Relaxed point defects in ScO4Zn2Cu (P-3m1)

Each is one defect in a periodic cell, named by the atoms that it adds and removes. Nearby atoms may have rearranged, and its site needn't be the most stable one. Unless it was free, the lattice is the bulk crystal's, which may come from another functional.

One Cu vacancy (Cu8O36Sc9Zn18, charge -1), relaxed in r2SCAN:
71
Lattice="9.6754 0 0 4.8377 8.3791 0 0 0 10.8787" pbc="T T T"
Sc 4.839 2.792 0.029
Sc 3.233 5.596 -0.001
O 9.677 1.872 1.036
O 8.073 4.659 1.011
O 11.281 4.658 1.013
O 6.463 7.44 1.035
O 9.676 7.437 1.011
O 12.891 7.44 1.036
O 3.222 1.858 1.051
O 6.456 1.859 1.051
O 4.839 4.658 1.052
Zn 9.676 1.798 3.045
Zn 3.213 1.854 3.014
Zn 6.463 1.853 3.015
Zn 4.838 4.663 3.016
Zn 8.068 4.654 2.963
Zn 11.282 4.653 2.964
Zn 9.675 7.439 2.962
Zn 6.402 7.473 3.045
Zn 12.946 7.47 3.046
O 4.839 2.789 3.601
O 8.068 2.807 3.597
O 11.285 2.806 3.598
O 6.467 5.577 3.598
O 9.676 5.584 3.584
O 12.885 5.575 3.598
O 4.836 8.373 3.586
O 8.076 8.367 3.597
O 11.275 8.366 3.597
Cu 6.376 0 5.438
Cu 4.84 2.792 5.446
Cu 1.651 2.858 5.439
Cu 8.028 2.854 5.438
Cu 3.189 5.519 5.439
Cu 6.488 5.522 5.438
Cu 9.676 5.585 5.43
Cu 8.142 8.378 5.438
O 0.007 0.001 7.293
O 3.243 0.01 7.279
O 6.441 0.012 7.279
O 1.632 2.8 7.28
O 4.84 2.793 7.291
O 8.049 2.797 7.279
O 3.231 5.57 7.279
O 6.45 5.569 7.279
O 9.679 5.587 7.275
Zn 1.571 0.905 7.833
Zn 8.117 0.902 7.833
Zn 4.842 6.574 7.834
Zn 4.843 0.937 7.914
Zn 3.234 3.723 7.914
Zn 6.449 3.721 7.914
Zn 9.678 3.712 7.86
Zn 8.056 6.523 7.861
Zn 11.303 6.525 7.861
O 1.625 0.936 9.842
O 8.054 0.935 9.842
O 9.676 3.718 9.823
O 4.839 6.503 9.843
O 8.06 6.517 9.824
O 11.294 6.519 9.824
O 4.839 0.939 9.864
O 3.235 3.718 9.865
O 6.443 3.717 9.865
Sc 9.678 5.584 10.845
Sc 1.606 2.781 10.877
Sc 8.071 2.781 10.877
Sc 6.445 5.596 10.877
Sc 4.84 8.378 10.877
Sc 8.051 8.377 10.876
Sc 11.302 8.378 10.877

One Sc vacancy (Cu9O36Sc8Zn18, charge -3), loosely relaxed in r2SCAN:
71
Lattice="9.6754 0 0 4.8377 8.3791 0 0 0 10.8787" pbc="T T T"
Sc 4.834 2.793 0.001
O 8.071 4.665 0.992
O 11.276 4.662 0.99
O 9.672 7.438 0.993
O 3.23 1.868 1.08
O 6.44 1.866 1.079
O 9.674 2.122 1.104
O 4.833 4.646 1.079
O 6.668 7.322 1.105
O 12.68 7.324 1.104
Zn 8.061 4.653 2.902
Zn 11.287 4.653 2.901
Zn 9.674 7.449 2.903
Zn 3.222 1.86 2.998
Zn 6.45 1.86 2.998
Zn 9.675 1.852 2.958
Zn 4.836 4.656 2.998
Zn 6.443 7.451 2.96
Zn 12.906 7.452 2.959
O 0.001 0 3.611
O 4.837 2.793 3.64
O 8.057 2.81 3.613
O 11.294 2.811 3.613
O 6.462 5.572 3.613
O 9.675 5.586 3.562
O 12.887 5.573 3.612
O 8.081 8.376 3.613
O 11.27 8.376 3.613
Cu 3.271 0 5.437
Cu 6.404 0 5.436
Cu 1.635 2.833 5.437
Cu 8.038 2.832 5.437
Cu 6.475 5.543 5.436
Cu 12.875 5.545 5.435
Cu 9.674 5.586 5.394
Cu 4.837 8.378 5.44
Cu 4.838 2.793 5.473
O 9.674 5.585 7.227
O 3.24 0.003 7.259
O 6.432 0.002 7.259
O 1.623 2.803 7.259
O 4.836 2.791 7.305
O 8.05 2.803 7.26
O 3.218 5.568 7.258
O 6.455 5.567 7.258
O 4.836 8.376 7.267
Zn 1.606 0.925 7.918
Zn 8.071 0.924 7.92
Zn 9.676 3.722 7.869
Zn 4.838 6.522 7.917
Zn 8.061 6.517 7.87
Zn 11.289 6.517 7.87
Zn 4.839 0.93 7.964
Zn 3.225 3.724 7.964
Zn 6.451 3.722 7.965
O 1.825 1.058 9.773
O 7.837 1.06 9.773
O 9.674 3.734 9.788
O 4.833 6.26 9.77
O 8.068 6.514 9.789
O 11.276 6.513 9.788
O 4.835 0.943 9.875
O 3.231 3.718 9.875
O 6.435 3.716 9.875
Sc 3.146 0.003 10.871
Sc 8.099 2.731 10.874
Sc 11.248 2.727 10.872
Sc 9.672 5.588 10.864
Sc 6.409 5.653 10.872
Sc 12.933 5.655 10.872
Sc 11.359 8.376 10.874

One interstitial O atom (Cu9O37Sc9Zn18, charge -2), loosely relaxed in r2SCAN:
73
Lattice="9.6754 0 0 4.8377 8.3791 0 0 0 10.8787" pbc="T T T"
Sc 6.448 0.019 0.017
Sc 3.238 5.581 0.018
Sc 9.665 5.581 0.015
Sc 0.093 0.054 0.319
Sc 3.14 0.051 0.315
Sc 1.612 2.69 0.311
O 6.455 1.895 0.967
O 4.866 4.638 0.963
O 8.038 4.639 0.964
O 6.451 7.081 1.046
O 3.544 2.045 1.05
O 9.359 2.044 1.05
O 11.289 4.669 1.102
O 9.691 7.439 1.103
O 12.887 7.443 1.102
O 1.616 0.936 1.696
Zn 6.449 1.902 2.904
Zn 4.875 4.624 2.903
Zn 8.026 4.626 2.903
Zn 3.154 1.819 2.97
Zn 9.742 1.821 2.971
Zn 11.289 4.673 3.045
Zn 9.696 7.433 3.045
Zn 12.88 7.432 3.047
Zn 6.451 7.514 2.969
O 6.451 0.045 3.61
O 4.826 2.78 3.602
O 8.075 2.782 3.603
O 3.268 5.558 3.609
O 6.451 5.591 3.601
O 9.636 5.558 3.606
O 11.289 2.847 3.701
O 8.11 8.345 3.695
O 14.468 8.347 3.694
Cu 6.448 0.049 5.447
Cu 4.8 2.768 5.435
Cu 8.1 2.769 5.436
Cu 3.27 5.556 5.447
Cu 6.452 5.622 5.433
Cu 9.634 5.561 5.444
Cu 11.29 2.805 5.515
Cu 8.075 8.369 5.51
Cu 14.506 8.371 5.509
O 0.028 0.015 7.337
O 3.197 0.016 7.338
O 1.615 2.761 7.342
O 4.8 2.77 7.279
O 8.102 2.77 7.279
O 3.226 5.586 7.286
O 6.451 5.63 7.277
O 9.677 5.587 7.283
O 11.289 8.378 7.286
Zn 6.452 3.724 7.72
Zn 4.831 0.907 7.935
Zn 8.073 0.908 7.937
Zn 3.204 3.729 7.939
Zn 9.702 3.73 7.935
Zn 4.825 6.536 7.938
Zn 8.081 6.537 7.934
Zn 11.29 6.518 7.924
Zn 1.614 0.931 8.055
O 6.452 3.725 9.668
O 4.82 0.873 9.858
O 8.079 0.874 9.861
O 3.172 3.739 9.864
O 9.732 3.74 9.859
O 11.29 6.519 9.868
O 4.799 6.555 9.862
O 8.103 6.556 9.859
O 1.615 0.929 9.972
Sc 4.868 2.803 10.725
Sc 8.04 2.807 10.725
Sc 6.454 5.555 10.728

One interstitial Sc atom (Cu9O36Sc10Zn18, charge +3), loosely relaxed in r2SCAN:
73
Lattice="9.6754 0 0 4.8377 8.3791 0 0 0 10.8787" pbc="T T T"
Sc 4.828 2.789 0.009
Sc 8.072 2.792 0.018
Sc 6.454 5.597 0.024
O 11.292 4.626 0.911
O 9.653 7.467 0.911
O 12.926 7.465 0.911
O 3.083 1.785 0.954
O 6.45 1.839 0.989
O 9.835 1.787 0.967
O 4.818 4.667 0.991
O 8.09 4.67 0.995
O 6.46 7.63 0.983
Sc 1.634 0.96 2.071
Zn 11.286 4.65 2.827
Zn 9.675 7.443 2.828
Zn 12.898 7.445 2.828
Zn 6.437 1.798 2.891
Zn 4.775 4.664 2.892
Zn 8.11 4.669 2.897
O 0.072 0.04 3.524
O 3.152 0.041 3.533
O 1.613 2.704 3.539
O 9.702 5.598 3.522
O 12.868 5.601 3.523
O 11.287 8.339 3.524
O 4.981 2.87 3.639
O 7.902 2.871 3.635
O 6.444 5.39 3.632
Zn 9.484 1.962 3.929
Zn 6.446 7.221 3.868
Zn 3.406 1.959 4.011
Cu 11.267 2.959 5.406
Cu 9.72 5.614 5.358
Cu 12.861 5.614 5.358
Cu 8.193 8.268 5.402
Cu 11.292 8.329 5.36
Cu 14.379 8.281 5.396
Cu 5.098 2.943 5.486
Cu 7.825 2.928 5.484
Cu 6.452 5.324 5.481
O 11.284 2.836 7.216
O 9.684 5.592 7.186
O 12.899 5.592 7.186
O 8.1 8.353 7.212
O 11.291 8.375 7.188
O 14.473 8.354 7.208
O 4.884 2.82 7.283
O 8.024 2.815 7.284
O 6.452 5.546 7.283
Zn 1.611 0.926 7.709
Zn 4.873 0.947 7.825
Zn 8.034 0.946 7.838
Zn 3.258 3.748 7.823
Zn 9.644 3.751 7.834
Zn 4.836 6.483 7.841
Zn 8.072 6.479 7.841
Zn 11.293 6.52 7.825
Zn 6.456 3.731 8.024
O 1.611 0.93 9.646
O 4.862 0.978 9.77
O 8.051 0.98 9.783
O 3.282 3.727 9.767
O 9.624 3.722 9.777
O 4.874 6.482 9.785
O 8.034 6.477 9.783
O 11.291 6.519 9.77
O 6.453 3.729 9.927
Sc 11.295 2.837 10.589
Sc 8.099 8.365 10.6
Sc 14.486 8.362 10.618
Sc 6.452 0.002 10.794
Sc 3.227 5.588 10.797
Sc 9.68 5.589 10.802

One interstitial Sc atom (Cu9O36Sc10Zn18, charge +2, atomic moments summing to 0.8 μB), loosely relaxed in r2SCAN:
73
Lattice="9.6754 0 0 4.8377 8.3791 0 0 0 10.8787" pbc="T T T"
Sc 4.826 2.788 0.033
Sc 8.083 2.788 0.044
Sc 6.456 5.606 0.055
O 3.07 1.777 0.912
O 9.845 1.779 0.926
O 11.293 4.628 0.893
O 9.653 7.469 0.895
O 12.929 7.468 0.895
O 6.458 7.648 0.942
O 6.452 1.829 0.997
O 4.81 4.674 1.007
O 8.097 4.675 1.015
Sc 1.63 0.971 2.088
Zn 11.287 4.631 2.82
Zn 9.653 7.459 2.82
Zn 12.918 7.458 2.819
Zn 6.432 1.798 2.913
Zn 4.77 4.649 2.921
Zn 8.116 4.656 2.929
O 0.068 0.03 3.494
O 3.152 0.024 3.49
O 1.604 2.726 3.481
O 9.711 5.609 3.511
O 12.862 5.611 3.512
O 11.287 8.326 3.51
O 4.954 2.847 3.631
O 7.92 2.848 3.631
O 6.443 5.402 3.627
Zn 6.449 7.244 3.952
Zn 3.354 1.949 4.133
Zn 9.525 1.954 4.063
Cu 9.735 5.616 5.346
Cu 12.849 5.619 5.347
Cu 11.294 8.313 5.344
Cu 11.266 3.078 5.419
Cu 8.253 8.228 5.398
Cu 14.32 8.247 5.392
Cu 5.112 2.941 5.482
Cu 7.801 2.93 5.482
Cu 6.448 5.3 5.475
O 3.228 5.592 7.178
O 9.682 5.591 7.177
O 8.114 8.334 7.229
O 14.469 8.343 7.22
O 11.293 8.374 7.174
O 4.903 2.828 7.291
O 8.008 2.822 7.289
O 11.283 2.864 7.258
O 6.452 5.53 7.281
Zn 1.62 0.938 7.646
Zn 8.037 0.949 7.825
Zn 4.872 0.951 7.812
Zn 3.268 3.744 7.821
Zn 9.634 3.749 7.834
Zn 4.844 6.479 7.841
Zn 8.066 6.47 7.841
Zn 11.294 6.518 7.811
Zn 6.457 3.732 8.057
O 1.615 0.93 9.604
O 4.873 0.988 9.762
O 8.039 0.989 9.773
O 3.297 3.732 9.77
O 9.606 3.732 9.778
O 4.878 6.467 9.784
O 8.031 6.458 9.782
O 11.291 6.519 9.753
O 6.457 3.732 9.955
Sc 11.288 2.83 10.559
Sc 8.093 8.365 10.575
Sc 14.494 8.371 10.593
Sc 6.453 -0.001 10.793
Sc 9.683 5.59 10.808
Sc 12.9 5.591 10.802

O in place of one Cu atom (Cu8O37Sc9Zn18, charge +1), loosely relaxed in r2SCAN:
72
Lattice="9.6754 0 0 4.8377 8.3791 0 0 0 10.8787" pbc="T T T"
Sc 8.074 2.798 0.045
Sc 11.287 8.371 0.011
Sc 4.847 8.375 0.072
O 3.217 1.842 1.011
O 9.697 1.889 1.04
O 11.292 4.647 1.013
O 4.847 4.651 1.014
O 8.073 4.67 1.022
O 6.493 7.432 1.016
O 12.883 7.421 1.019
O 9.68 7.454 1.03
O 6.443 1.855 1.053
Zn 6.51 1.848 3.008
Zn 9.721 1.838 3.032
Zn 3.258 1.853 2.961
Zn 4.89 4.644 2.961
Zn 8.131 4.679 2.962
Zn 11.338 4.655 2.955
Zn 13.041 7.438 2.982
Zn 6.516 7.45 3.002
Zn 9.786 7.473 2.98
O 0.096 0.001 3.452
O 1.669 2.808 3.598
O 4.882 2.78 3.595
O 8.111 2.825 3.608
O 3.276 5.565 3.597
O 6.505 5.571 3.595
O 9.743 5.607 3.595
O 8.161 8.376 3.597
O 11.417 8.369 3.668
Cu 3.238 0.013 5.416
Cu 1.649 2.846 5.423
Cu 4.831 2.811 5.424
Cu 8.06 2.888 5.435
Cu 3.227 5.502 5.428
Cu 6.468 5.535 5.42
Cu 9.705 5.578 5.426
Cu 11.744 8.346 5.5
O 13.719 8.292 5.825
O 3.138 0.005 7.241
O 14.265 8.342 7.215
O 6.442 0.018 7.302
O 4.812 2.779 7.256
O 11.227 2.776 7.253
O 8.03 2.851 7.268
O 12.858 5.537 7.263
O 6.408 5.601 7.251
O 9.662 5.612 7.256
Zn 1.527 0.924 7.846
Zn 4.781 0.907 7.863
Zn 3.185 3.677 7.897
Zn 6.395 3.745 7.913
Zn 9.654 3.762 7.908
Zn 4.779 6.46 7.905
Zn 8.036 6.521 7.873
Zn 11.28 6.525 7.906
Zn 7.941 1.064 8.01
O 1.569 0.905 9.791
O 4.849 0.925 9.814
O 3.23 3.713 9.83
O 6.456 3.709 9.849
O 9.669 3.724 9.843
O 4.841 6.533 9.834
O 8.075 6.512 9.814
O 11.291 6.517 9.839
O 8.077 0.939 9.897
Sc 8.068 8.373 10.846
Sc 1.612 2.787 10.861
Sc 4.834 2.782 10.874
Sc 3.227 5.579 10.867
Sc 6.459 5.589 10.865
Sc 9.684 5.59 10.869

O in place of one Zn atom (Cu9O37Sc9Zn17, charge -2), loosely relaxed in r2SCAN:
72
Lattice="9.6754 0 0 4.8377 8.3791 0 0 0 10.8787" pbc="T T T"
Sc 4.838 2.834 0.024
Sc 9.678 5.629 -0.001
Sc 9.678 0.136 0.442
O 9.679 2.118 0.885
O 3.224 1.897 1.009
O 6.453 1.899 1.009
O 4.839 4.691 1.046
O 8.062 4.711 1.011
O 11.293 4.713 1.012
O 9.676 7.497 1.013
O 6.557 7.411 1.059
O 12.799 7.413 1.061
O 9.686 0.669 2.543
Zn 3.116 1.85 2.97
Zn 6.557 1.85 2.971
Zn 8.123 4.515 2.966
Zn 11.222 4.51 2.965
Zn 4.837 4.58 3.023
Zn 6.577 7.322 2.996
Zn 12.755 7.309 2.996
Zn 9.67 7.452 2.959
O 4.837 2.696 3.537
O 9.676 5.595 3.543
O 3.188 5.472 3.606
O 6.484 5.479 3.603
O 8.079 8.366 3.616
O 11.264 8.367 3.614
O 1.688 2.806 3.737
O 7.982 2.81 3.74
O 4.825 7.93 3.651
Cu 9.672 0.011 5.429
Cu 4.837 2.744 5.378
Cu 3.225 5.543 5.442
Cu 6.446 5.546 5.439
Cu 9.677 5.625 5.378
Cu 3.219 0.036 5.452
Cu 6.454 0.036 5.451
Cu 1.663 2.789 5.52
Cu 8.012 2.79 5.523
O 4.838 2.808 7.23
O 9.677 5.638 7.22
O 3.207 0.039 7.298
O 6.47 0.039 7.296
O 9.675 0.044 7.278
O 3.256 5.63 7.287
O 6.42 5.628 7.286
O 1.623 2.798 7.365
O 8.055 2.799 7.368
Zn 9.678 3.777 7.842
Zn 4.839 0.962 7.875
Zn 3.252 3.755 7.87
Zn 6.426 3.754 7.872
Zn 8.059 6.539 7.859
Zn 11.295 6.54 7.861
Zn 1.59 0.938 7.986
Zn 8.086 0.938 7.987
Zn 4.84 6.589 7.981
O 4.84 0.974 9.824
O 3.264 3.778 9.819
O 6.413 3.776 9.821
O 9.679 3.852 9.778
O 8.071 6.556 9.805
O 11.284 6.557 9.807
O 1.599 0.936 9.918
O 8.077 0.936 9.919
O 4.839 6.589 9.915
Sc 8.086 2.852 10.844
Sc 11.271 2.852 10.842
Sc 3.22 0.038 10.86
Sc 6.458 0.039 10.863
Sc 6.444 5.634 10.86
Sc 12.911 5.633 10.859

O in place of one Zn atom (Cu9O37Sc9Zn17, charge -4), loosely relaxed in r2SCAN:
72
Lattice="9.6754 0 0 4.8377 8.3791 0 0 0 10.8787" pbc="T T T"
Sc 6.453 0.034 0.002
Sc 4.834 2.848 0.003
Sc 6.453 5.649 0.005
Sc 12.898 5.649 0.003
Sc 9.675 0.102 0.477
O 9.676 2.142 0.853
O 8.091 4.699 0.947
O 11.259 4.703 0.949
O 3.242 1.915 1.013
O 6.427 1.921 1.014
O 4.836 4.683 1.029
O 6.666 7.378 1.005
O 12.687 7.377 1.006
O 9.674 7.473 0.995
O 9.682 0.132 2.41
Zn 8.139 4.51 2.904
Zn 11.231 4.522 2.904
Zn 3.139 1.836 2.971
Zn 6.54 1.838 2.972
Zn 4.839 4.655 3.029
Zn 9.683 7.44 2.951
Zn 6.291 7.477 3.129
Zn 13.089 7.482 3.145
O 4.839 2.728 3.528
O 6.554 5.472 3.469
O 12.81 5.492 3.484
O 9.682 5.577 3.519
O 8.055 8.339 3.585
O 11.315 8.337 3.584
O 1.655 2.784 3.651
O 8.033 2.773 3.656
O 4.874 7.102 4.595
Cu 6.395 5.584 5.343
Cu 3.242 0.056 5.417
Cu 6.448 0.058 5.417
Cu 4.835 2.815 5.366
Cu 7.999 2.846 5.444
Cu 1.684 2.856 5.439
Cu 3.265 5.602 5.358
Cu 9.679 5.628 5.351
Cu 4.818 8.258 5.903
O 4.834 2.873 7.221
O 6.39 5.707 7.238
O 9.671 5.684 7.192
O 12.945 5.711 7.247
O 3.227 0.094 7.265
O 6.438 0.096 7.265
O 8.017 2.895 7.294
O 11.329 2.897 7.289
O 9.665 0.25 7.674
Zn 9.674 3.808 7.783
Zn 8.04 6.583 7.812
Zn 11.297 6.589 7.821
Zn 4.833 1.031 7.879
Zn 3.258 3.862 7.854
Zn 6.412 3.861 7.855
Zn 1.689 1.077 7.996
Zn 7.972 1.077 8.007
Zn 4.834 6.674 8.005
O 9.675 3.835 9.713
O 8.08 6.556 9.748
O 4.837 0.994 9.806
O 3.261 3.781 9.79
O 6.41 3.778 9.793
O 11.266 6.558 9.756
O 1.658 0.966 9.916
O 8.014 0.966 9.924
O 4.838 6.58 9.931
Sc 8.086 2.84 10.836
Sc 11.268 2.841 10.833
Sc 9.673 5.627 10.806
Sc 3.221 0.033 10.871

O in place of one Zn atom (Cu9O37Sc9Zn17, charge -1, atomic moments summing to 1 μB), loosely relaxed in r2SCAN:
72
Lattice="9.6754 0 0 4.8377 8.3791 0 0 0 10.8787" pbc="T T T"
Sc 4.836 2.831 0.02
Sc 9.679 0.138 0.426
O 9.677 2.107 0.897
O 3.226 1.896 1.016
O 6.45 1.896 1.014
O 4.838 4.691 1.04
O 8.062 4.712 1.014
O 11.291 4.715 1.013
O 9.677 7.494 1.017
O 6.548 7.416 1.056
O 12.807 7.42 1.054
O 9.687 0.68 2.595
Zn 3.127 1.844 2.961
Zn 6.535 1.836 2.959
Zn 8.123 4.526 2.954
Zn 11.225 4.53 2.952
Zn 4.838 4.579 2.999
Zn 6.577 7.319 2.983
Zn 12.755 7.312 2.977
Zn 9.668 7.447 2.955
O 4.838 2.701 3.559
O 3.195 5.477 3.609
O 6.484 5.476 3.608
O 9.673 5.589 3.557
O 8.075 8.366 3.621
O 11.266 8.362 3.622
O 1.707 2.823 3.742
O 7.973 2.807 3.731
O 4.824 7.937 3.664
Cu 9.674 0.009 5.438
Cu 4.854 2.744 5.389
Cu 3.221 5.533 5.437
Cu 6.454 5.543 5.437
Cu 9.677 5.622 5.387
Cu 3.214 0.027 5.452
Cu 6.449 0.026 5.453
Cu 1.673 2.805 5.511
Cu 7.995 2.799 5.499
O 4.844 2.807 7.231
O 9.677 5.636 7.22
O 3.204 0.041 7.29
O 6.471 0.04 7.291
O 9.674 0.046 7.276
O 1.62 2.799 7.344
O 8.057 2.8 7.332
O 3.256 5.621 7.276
O 6.424 5.623 7.277
Zn 4.839 0.956 7.884
Zn 3.254 3.751 7.887
Zn 6.43 3.757 7.893
Zn 9.677 3.779 7.852
Zn 8.06 6.542 7.865
Zn 11.298 6.541 7.864
Zn 1.592 0.939 7.991
Zn 8.085 0.94 7.991
Zn 4.84 6.585 7.98
O 4.837 0.973 9.826
O 3.259 3.774 9.822
O 6.418 3.772 9.826
O 9.676 3.842 9.779
O 8.069 6.557 9.806
O 11.284 6.558 9.805
O 1.597 0.938 9.916
O 8.079 0.938 9.915
O 4.839 6.594 9.91
Sc 3.22 0.038 10.863
Sc 6.455 0.038 10.86
Sc 8.087 2.849 10.857
Sc 11.268 2.849 10.855
Sc 6.444 5.635 10.859
Sc 9.677 5.631 10.873
Sc 12.909 5.634 10.855

O in place of one Zn atom (Cu9O37Sc9Zn17, charge -3, atomic moments summing to 1 μB), loosely relaxed in r2SCAN:
72
Lattice="9.6754 0 0 4.8377 8.3791 0 0 0 10.8787" pbc="T T T"
Sc 9.674 0.099 0.493
O 9.675 2.114 0.884
O 3.246 1.905 1.01
O 6.428 1.909 1.01
O 4.836 4.679 1.009
O 8.092 4.698 0.954
O 11.261 4.699 0.961
O 6.642 7.385 1.007
O 12.709 7.381 1.015
O 9.673 7.47 0.997
O 9.672 0.15 2.501
Zn 8.144 4.512 2.905
Zn 11.229 4.525 2.912
Zn 9.683 7.441 2.949
Zn 3.142 1.837 2.967
Zn 6.535 1.837 2.967
Zn 4.837 4.638 2.983
Zn 6.335 7.47 3.054
Zn 13.04 7.464 3.082
O 4.84 2.734 3.532
O 6.545 5.482 3.457
O 12.822 5.5 3.488
O 9.681 5.581 3.534
O 8.056 8.339 3.593
O 11.313 8.337 3.594
O 1.669 2.792 3.667
O 8.011 2.785 3.675
O 4.902 7.095 4.57
Cu 6.348 5.629 5.313
Cu 3.24 0.061 5.423
Cu 6.452 0.058 5.423
Cu 4.833 2.828 5.366
Cu 3.287 5.604 5.352
Cu 9.676 5.631 5.361
Cu 1.69 2.852 5.451
Cu 7.98 2.854 5.455
Cu 4.837 8.273 5.848
O 4.835 2.883 7.216
O 6.378 5.723 7.203
O 9.668 5.684 7.197
O 12.956 5.721 7.234
O 3.216 0.096 7.266
O 6.45 0.098 7.266
O 8.017 2.899 7.298
O 11.326 2.896 7.294
O 9.665 0.241 7.617
Zn 9.675 3.809 7.799
Zn 8.038 6.588 7.821
Zn 11.297 6.591 7.828
Zn 4.834 1.033 7.865
Zn 3.257 3.864 7.86
Zn 6.413 3.87 7.857
Zn 1.683 1.08 8.014
Zn 7.978 1.083 8.023
Zn 4.834 6.677 8.033
O 9.678 3.817 9.729
O 4.839 0.984 9.798
O 3.253 3.776 9.793
O 6.418 3.777 9.79
O 8.074 6.548 9.754
O 11.274 6.551 9.76
O 1.639 0.957 9.927
O 8.033 0.955 9.933
O 4.837 6.585 9.943
Sc 9.677 5.622 10.813
Sc 3.226 0.031 10.863
Sc 6.45 0.028 10.875
Sc 4.836 2.837 10.872
Sc 8.09 2.834 10.851
Sc 11.265 2.834 10.853
Sc 6.458 5.637 10.877
Sc 12.892 5.638 10.877

O in place of one Sc atom (Cu9O37Sc8Zn18, charge -1), loosely relaxed in r2SCAN:
72
Lattice="9.6754 0 0 4.8377 8.3791 0 0 0 10.8787" pbc="T T T"
Sc 6.497 0.027 0.006
Sc 8.063 2.74 0.003
Sc 11.213 2.787 0.072
Sc 6.516 5.625 0.132
Sc 12.869 5.645 0.076
Sc 8.07 8.302 0.133
O 3.161 1.849 1.039
O 11.315 4.643 1.047
O 4.818 4.713 1.036
O 8.1 4.651 1.035
O 9.702 7.419 1.035
O 6.397 1.894 1.082
O 9.664 2.102 1.084
O 12.696 7.34 1.078
O 6.743 7.283 1.212
Zn 3.203 1.859 2.992
Zn 6.431 1.873 3.02
Zn 9.663 1.855 2.958
Zn 8.069 4.647 2.969
Zn 4.829 4.676 2.988
Zn 11.29 4.652 3.011
Zn 9.684 7.446 2.971
Zn 12.9 7.462 2.956
Zn 6.459 7.443 3.072
O 3.262 0.016 3.645
O 6.444 0.008 3.611
O 9.669 0.004 3.581
O 4.806 2.814 3.607
O 8.054 2.796 3.611
O 11.281 2.794 3.638
O 6.456 5.548 3.643
O 9.675 5.588 3.598
O 12.896 5.594 3.634
Cu 9.617 0.043 5.398
Cu 8.045 2.838 5.437
Cu 9.676 5.586 5.435
Cu 11.245 8.373 5.436
Cu 3.297 0.007 5.47
Cu 1.628 2.796 5.471
Cu 4.828 2.804 5.451
Cu 6.482 5.521 5.468
Cu 3.23 5.572 5.467
O 9.621 0.039 7.223
O 1.632 2.777 7.315
O 4.854 2.788 7.294
O 8.061 2.829 7.263
O 3.25 5.583 7.313
O 6.479 5.57 7.301
O 9.689 5.581 7.27
O 8.092 8.364 7.303
O 11.261 8.364 7.26
Zn 4.872 6.553 7.747
Zn 1.606 0.891 7.762
Zn 8.031 0.953 7.892
Zn 3.249 3.716 7.93
Zn 9.679 3.723 7.887
Zn 8.088 6.506 7.927
Zn 11.293 6.52 7.891
Zn 4.863 0.934 7.964
Zn 6.463 3.708 7.973
O 7.671 1.156 9.724
O 5.1 6.799 9.746
O 1.509 0.583 9.758
O 9.692 3.715 9.819
O 11.306 6.504 9.824
O 4.727 0.947 9.884
O 3.202 3.736 9.861
O 6.383 3.811 9.893
O 8.111 6.489 9.858
O 5.075 8.245 10.083
Sc 4.811 2.805 10.875
Sc 9.688 5.575 10.871

O in place of one Sc atom (Cu9O37Sc8Zn18, charge -3), loosely relaxed in r2SCAN:
72
Lattice="9.6754 0 0 4.8377 8.3791 0 0 0 10.8787" pbc="T T T"
Sc 4.799 2.736 0.027
Sc 8.075 2.669 0.014
Sc 3.244 5.616 0.045
Sc 9.642 5.556 0.034
Sc 11.329 8.328 0.014
Sc 11.225 2.782 0.096
Sc 6.406 5.575 0.053
O 8.066 4.574 1.047
O 9.635 7.41 0.995
O 3.167 1.797 1.082
O 6.411 1.817 1.102
O 9.67 2.026 1.098
O 4.809 4.579 1.125
O 11.266 4.63 1.06
O 12.658 7.288 1.131
O 6.739 7.194 1.2
Zn 9.62 7.442 2.896
Zn 3.189 1.837 2.998
Zn 6.416 1.844 3.021
Zn 9.632 1.843 2.966
Zn 4.8 4.63 3.037
Zn 8.018 4.641 2.954
Zn 11.255 4.673 2.976
Zn 6.415 7.418 3.022
Zn 12.856 7.436 2.982
O 8.026 2.784 3.646
O 11.259 2.8 3.597
O 9.631 5.59 3.599
O 8.051 8.367 3.638
O 11.221 8.354 3.627
O 14.475 8.362 3.587
O 4.796 2.762 3.671
O 6.419 5.536 3.68
O 12.868 5.567 3.665
Cu 9.596 0.007 5.403
Cu 11.295 2.937 5.409
Cu 9.649 5.621 5.435
Cu 8.154 8.361 5.448
Cu 4.807 2.794 5.507
Cu 8.022 2.853 5.47
Cu 6.424 5.558 5.5
Cu 12.903 5.61 5.492
Cu 11.209 8.374 5.451
O 9.631 0.096 7.214
O 11.304 2.964 7.223
O 3.276 0.017 7.265
O 6.421 0.037 7.272
O 4.814 2.837 7.34
O 8.034 2.88 7.294
O 6.417 5.644 7.318
O 9.67 5.639 7.268
O 12.941 5.683 7.312
Zn 1.634 1.032 7.583
Zn 8.038 0.998 7.924
Zn 9.663 3.787 7.926
Zn 8.043 6.551 7.924
Zn 11.294 6.559 7.916
Zn 4.847 0.98 7.994
Zn 3.24 3.844 8.001
Zn 6.419 3.798 7.998
Zn 4.874 6.709 8.047
O 2.008 1.33 9.51
O 6.161 8.363 9.672
O 7.803 1.012 9.78
O 9.663 3.694 9.84
O 4.817 6.124 9.816
O 8.092 6.384 9.827
O 11.263 6.459 9.832
O 4.806 0.888 9.898
O 3.202 3.689 9.908
O 6.414 3.652 9.908
Sc 7.906 8.307 10.832
